Relaxed structures: bilayer Nb2PdSe6

The layers stand free in vacuum.

One layer alone (Nb2PdSe6), relaxed in r2SCAN+rVV10:
9
Lattice="3.3851 0 0 -1.6926 9.4873 0 0 0 25.92" pbc="T T F"
Se 0 9.017 14.132
Se 1.692 3.053 14.689
Se 0 5.907 14.715
Nb 1.693 7.707 15.622
Pd 1.693 1.029 16.075
Nb 0 3.839 16.528
Se 1.693 5.639 17.436
Se 0 8.493 17.461
Se 1.693 2.529 18.019
